Relaxed surfaces of Nb2NiSi2 (C2/m)

Miller indices refer to the conventional cell with roughly a = 9.4 Å, b = 3.7 Å, c = 9.3 Å, beta = 118.0°. A slab's termination, or an adsorbate's site, needn't be the most stable one. Unless it was free, the lattice is the bulk crystal's, which may come from another functional.

A (31-1) slab (12 Nb, 6 Ni and 12 Si atoms), relaxed in RPBE:
30
Lattice="7.3916 0 0 1.7342 8.1663 0 0 0 20.9956" pbc="T T F"
Si 4.983 4.577 7.494
Si 5.379 0.928 7.648
Ni 7.181 5.134 7.593
Nb 2.649 5.534 7.949
Si 1.095 3.349 8.114
Nb 5.259 7.185 8.272
Nb 0.809 0.683 8.365
Si 8.013 7.076 8.355
Nb 3.485 2.496 8.505
Ni 6.283 2.83 8.553
Ni 4.537 4.885 9.797
Si 2.72 0.644 10.128
Si 2.373 4.272 10.241
Nb 7.293 5.208 10.209
Nb 5.488 0.456 10.484
Nb 2.563 6.953 10.512
Nb 0.759 2.202 10.787
Si 5.679 3.138 10.754
Si 5.331 6.766 10.868
Ni 3.514 2.525 11.199
Ni 1.769 4.58 12.442
Nb 4.567 4.914 12.49
Si 7.43 0.334 12.64
Nb 7.243 6.727 12.631
Nb 2.793 0.225 12.724
Si 6.957 4.061 12.882
Nb 5.403 1.876 13.046
Si 2.673 6.482 13.348
Ni 0.871 2.276 13.403
Si 3.069 2.833 13.502

A (31-1) slab with H added as an adsorbate (1 H, 12 Nb, 6 Ni and 12 Si atoms), relaxed in RPBE with the first 15 atoms held:
31
Lattice="7.3916 0 0 1.7342 8.1663 0 0 0 20.9956" pbc="T T F"
Si 4.983 4.577 6.244
Ni 7.181 5.134 6.343
Si 5.379 0.928 6.398
Nb 2.649 5.534 6.699
Si 1.095 3.349 6.864
Nb 5.259 7.185 7.022
Nb 0.809 0.683 7.115
Si 8.013 7.076 7.105
Nb 3.485 2.496 7.255
Ni 6.283 2.83 7.303
Ni 4.537 4.885 8.547
Si 2.72 0.644 8.878
Si 2.373 4.272 8.991
Nb 7.293 5.208 8.959
Nb 5.488 0.456 9.234
Nb 2.557 6.948 9.27
Nb 0.758 2.204 9.534
Si 5.682 3.143 9.511
Si 5.336 6.767 9.63
Ni 3.527 2.517 9.929
Ni 1.734 4.627 11.18
Nb 4.558 4.914 11.244
Si 7.421 0.347 11.374
Nb 7.249 6.738 11.423
Nb 2.786 0.233 11.483
Si 6.946 4.071 11.637
Nb 5.377 1.872 11.808
Ni 0.849 2.283 12.148
Si 2.659 6.496 12.1
Si 3.033 2.877 12.204
H 4.534 0.084 12.441

A (31-1) slab with H added as an adsorbate (1 H, 12 Nb, 6 Ni and 12 Si atoms), relaxed in RPBE with the first 15 atoms held:
31
Lattice="7.3916 0 0 1.7342 8.1663 0 0 0 20.9956" pbc="T T F"
Si 4.983 4.577 6.244
Ni 7.181 5.134 6.343
Si 5.379 0.928 6.398
Nb 2.649 5.534 6.699
Si 1.095 3.349 6.864
Nb 5.259 7.185 7.022
Nb 0.809 0.683 7.115
Si 8.013 7.076 7.105
Nb 3.485 2.496 7.255
Ni 6.283 2.83 7.303
Ni 4.537 4.885 8.547
Si 2.72 0.644 8.878
Si 2.373 4.272 8.991
Nb 7.293 5.208 8.959
Nb 5.488 0.456 9.234
Nb 2.571 6.952 9.252
Nb 0.742 2.208 9.524
Si 5.659 3.143 9.507
Si 5.331 6.763 9.575
Ni 3.503 2.515 9.963
Ni 1.785 4.559 11.188
Nb 4.619 4.967 11.297
Si 7.41 0.327 11.357
Nb 7.233 6.709 11.393
Nb 2.812 0.166 11.513
Si 6.992 4.022 11.594
Nb 5.419 1.893 11.801
Ni 0.912 2.235 12.13
Si 2.607 6.463 12.077
Si 3.094 2.826 12.256
H 5.495 6.748 12.347
